Relaxed point defects in V3N2 (R-3c)

Each is one defect in a periodic cell, named by the atoms that it adds and removes. Nearby atoms may have rearranged, and its site needn't be the most stable one. Unless it was free, the lattice is the bulk crystal's, which may come from another functional.

One interstitial Cl atom (ClN32V48, net moment 0.1 μB), relaxed in r2SCAN with the lattice free:
81
Lattice="-4.8698 -8.4488 0.0049 -14.6212 -8.4419 0.0123 24.3757 14.0713 -9.6465" pbc="T T T"
N 12.29 4.159 -9.592
N 14.654 8.384 -9.557
N 21.934 12.549 -9.592
V 5.875 -1.19 -8.613
V 10.706 3.866 -8.57
V 17.614 5.619 -8.559
V 5.655 1.387 -8.482
V 13.088 2.742 -8.454
V 17.915 8.335 -8.492
V 8.151 -0.086 -8.443
V 10.586 1.356 -8.441
V 8.194 2.726 -8.447
V 15.429 4.108 -8.444
V 12.999 5.631 -8.442
V 15.491 6.971 -8.439
Cl 9.803 5.554 -7.522
N 7.33 1.341 -7.353
N 14.644 5.558 -7.354
N 17.102 9.783 -7.364
N 4.892 -0.074 -7.235
N 2.448 -1.47 -7.116
N 4.905 2.747 -7.125
N 9.793 2.726 -7.139
N 12.22 6.98 -7.127
V 8.903 1.33 -6.054
V 13.866 6.935 -6.053
V -0.745 -4.253 -6.036
V 1.604 -2.886 -6.02
V 1.665 -0.015 -6.035
V 6.501 -0.013 -5.992
V 4.057 1.31 -6.002
V 6.552 2.707 -6.036
V 11.458 2.689 -6.035
V 4.054 -1.395 -5.879
V 8.998 4.075 -5.91
V 11.454 5.619 -5.887
N 0.026 -0.062 -4.954
N -2.373 -4.311 -4.925
N 7.313 4.153 -4.935
N 4.909 -0.024 -4.786
N 0.031 -2.875 -4.724
N 2.479 1.345 -4.72
N 7.338 1.33 -4.723
N 9.767 5.588 -4.718
V -8.92 -9.877 -3.576
V -6.398 -8.508 -3.618
V -4.043 -7.162 -3.644
V -6.506 -5.668 -3.627
V -1.616 -5.637 -3.615
V -3.976 -4.286 -3.639
V 0.895 -4.28 -3.639
V -1.598 -2.909 -3.631
V 3.238 -2.923 -3.617
V 0.804 -1.429 -3.643
V 3.301 -0.043 -3.584
V 5.705 1.316 -3.585
N -4.838 -5.702 -2.596
N 2.451 -1.476 -2.551
N -2.39 -1.459 -2.544
N 4.899 2.771 -2.547
N -9.719 -8.501 -2.266
N -7.293 -4.283 -2.319
N -2.398 -4.267 -2.326
N 0.036 -0.069 -2.318
V -5.641 -7.058 -1.28
V -3.259 -5.692 -1.299
V -5.62 -4.283 -1.298
V -3.201 -2.828 -1.257
V -12.938 -11.271 -1.245
V -10.572 -9.939 -1.233
V -8.054 -8.552 -1.234
V -10.499 -7.033 -1.223
V -8.16 -5.674 -1.242
V -0.751 -4.336 -1.241
V -0.837 -1.474 -1.242
V 1.684 -0.112 -1.248
N -14.603 -11.356 -0.165
N -12.118 -7.081 -0.173
N -7.298 -7.059 -0.169
N -4.867 -5.617 -0.089
N -4.842 -2.878 -0.135
